Relaxed point defects in NaCu9Ge4 (I4/mcm)

Each is one defect in a periodic cell, named by the atoms that it adds and removes. Nearby atoms may have rearranged, and its site needn't be the most stable one. Unless it was free, the lattice is the bulk crystal's, which may come from another functional.

One Na vacancy (Cu36Ge16Na3), relaxed in r2SCAN:
55
Lattice="4.0851 -4.0851 -5.9299 -4.0851 4.0851 -5.9299 8.1703 8.1703 -11.8597" pbc="T T T"
Ge 6.72 5.588 -19.229
Ge 5.589 9.617 -19.229
Cu 10.587 4.596 -17.804
Cu 4.597 5.752 -17.791
Cu 8.681 6.502 -17.775
Cu 6.499 7.665 -17.773
Ge 6.697 5.56 -16.351
Ge 5.532 9.674 -16.35
Cu 7.222 3.124 -15.661
Cu 9.133 5.044 -15.656
Cu 5.041 7.218 -15.657
Cu 3.121 9.13 -15.66
Na 4.085 4.085 -14.825
Cu 9.13 3.121 -13.99
Cu 7.218 5.041 -13.992
Cu 3.124 7.222 -13.988
Cu 5.044 9.133 -13.993
Ge 2.611 1.473 -13.298
Ge 6.697 2.609 -13.298
Ge 1.473 5.561 -13.298
Ge 5.56 6.697 -13.298
Cu 6.501 0.508 -11.859
Cu 0.505 1.671 -11.876
Cu 4.593 2.415 -11.86
Cu 2.418 3.573 -11.859
Cu 0.001 4.086 -11.86
Cu 8.169 4.084 -11.86
Cu 5.752 4.597 -11.859
Cu 3.577 5.755 -11.86
Cu 7.665 6.499 -11.876
Cu 1.67 7.663 -11.859
Cu 4.086 8.171 -11.86
Ge 2.582 1.45 -10.421
Ge 6.694 2.612 -10.422
Ge 1.476 5.558 -10.422
Ge 5.588 6.72 -10.421
Cu 3.122 -0.959 -9.726
Cu 5.033 0.961 -9.731
Cu 0.964 3.125 -9.73
Cu -0.956 5.037 -9.727
Na 4.085 4.085 -8.895
Cu 5.037 -0.956 -8.062
Cu 3.125 0.964 -8.06
Cu -0.959 3.122 -8.063
Cu 0.961 5.033 -8.059
Ge 2.581 -1.447 -7.369
Ge 1.45 2.582 -7.369
Cu 1.671 0.505 -5.914
Cu -0.511 1.668 -5.916
Cu 3.573 2.418 -5.931
Cu -2.417 3.574 -5.944
Cu -0.001 4.085 -5.93
Ge 2.638 -1.504 -4.49
Ge 1.473 2.611 -4.492
Na 0 0 -2.965

One Cu vacancy (Cu35Ge16Na4), relaxed in r2SCAN:
55
Lattice="4.0851 -4.0851 -5.9299 -4.0851 4.0851 -5.9299 8.1703 8.1703 -11.8597" pbc="T T T"
Ge 6.697 5.558 -19.232
Ge 5.565 9.65 -19.227
Cu 10.594 4.594 -17.79
Cu 4.596 5.758 -17.79
Cu 8.679 6.509 -17.79
Cu 6.497 7.659 -17.79
Ge 5.565 9.65 -16.352
Ge 6.697 5.558 -16.347
Cu 7.187 3.102 -15.663
Cu 9.153 5.068 -15.663
Cu 5.035 7.22 -15.654
Cu 3.135 9.12 -15.654
Na 4.079 4.079 -14.825
Cu 9.12 3.135 -13.995
Cu 7.22 5.035 -13.995
Cu 3.102 7.187 -13.987
Cu 5.068 9.153 -13.987
Ge 2.594 1.491 -13.292
Ge 6.69 2.605 -13.297
Ge 5.558 6.697 -13.302
Ge 1.44 5.525 -13.244
Cu 6.512 0.488 -11.86
Cu 0.491 1.756 -11.86
Cu 4.573 2.427 -11.86
Cu 2.329 3.594 -11.86
Cu 8.17 4.085 -11.86
Cu 5.758 4.596 -11.86
Cu 3.577 5.747 -11.86
Cu 7.659 6.497 -11.86
Cu 1.662 7.662 -11.86
Cu 4.085 8.17 -11.86
Ge 1.44 5.525 -10.475
Ge 2.594 1.491 -10.428
Ge 6.69 2.605 -10.422
Ge 5.558 6.697 -10.418
Cu 3.129 -0.956 -9.728
Cu 5.041 0.956 -9.728
Cu 0.931 3.154 -9.749
Cu -0.931 5.017 -9.749
Na 0.006 0.006 -8.895
Na 4.079 4.079 -8.895
Cu -0.956 3.129 -8.062
Cu 0.956 5.041 -8.062
Cu 5.017 -0.931 -8.041
Cu 3.154 0.931 -8.041
Ge 1.491 2.594 -7.362
Ge 2.645 -1.44 -7.315
Cu 1.756 0.491 -5.93
Cu -0.488 1.658 -5.93
Cu 3.594 2.329 -5.93
Cu -2.427 3.598 -5.93
Cu 0 4.085 -5.93
Ge 2.645 -1.44 -4.545
Ge 1.491 2.594 -4.498
Na 0.006 0.006 -2.965

One Ge vacancy (Cu36Ge15Na4), relaxed in r2SCAN:
55
Lattice="4.0851 -4.0851 -5.9299 -4.0851 4.0851 -5.9299 8.1703 8.1703 -11.8597" pbc="T T T"
Na 8.165 8.165 -20.756
Ge 6.692 5.551 -19.241
Ge 5.562 9.648 -19.228
Cu 10.582 4.583 -17.804
Cu 4.583 5.749 -17.81
Cu 8.668 6.498 -17.804
Cu 6.49 7.652 -17.798
Ge 6.684 5.536 -16.363
Ge 5.556 9.641 -16.366
Cu 7.192 3.107 -15.669
Cu 9.149 5.065 -15.673
Cu 5.026 7.207 -15.669
Cu 3.122 9.112 -15.669
Na 4.087 4.018 -14.866
Na 8.164 8.166 -14.826
Cu 9.123 3.133 -14.002
Cu 7.218 5.038 -14.002
Cu 3.081 7.167 -14.007
Cu 5.056 9.141 -13.999
Ge 2.594 1.468 -13.289
Ge 6.665 2.58 -13.34
Ge 5.55 6.692 -13.311
Ge 1.42 5.505 -13.104
Cu 6.494 0.493 -11.851
Cu 0.487 1.754 -11.852
Cu 4.577 2.409 -11.851
Cu 2.356 3.562 -11.855
Cu 8.154 4.069 -11.876
Cu 5.749 4.583 -11.88
Cu 3.565 5.73 -11.862
Cu 7.652 6.49 -11.868
Cu 1.645 7.651 -11.862
Cu 4.064 8.149 -11.871
Cu 4.086 0.002 -11.839
Cu 1.424 5.51 -10.512
Ge 2.594 1.49 -10.413
Ge 6.682 2.597 -10.431
Ge 5.535 6.685 -10.433
Cu 0.92 3.157 -9.755
Cu -0.928 5.006 -9.755
Cu 3.125 -0.959 -9.719
Cu 5.057 0.973 -9.665
Na 4.018 4.088 -8.936
Cu -0.955 3.131 -8.059
Cu 0.951 5.036 -8.099
Cu 5.015 -0.936 -8.029
Cu 3.149 0.93 -8.029
Ge 1.468 2.595 -7.359
Ge 2.633 -1.451 -7.312
Cu 1.753 0.488 -5.922
Cu -0.491 1.656 -5.928
Cu 3.561 2.356 -5.925
Cu -2.43 3.594 -5.928
Ge 2.643 -1.442 -4.56
Ge 1.49 2.595 -4.483
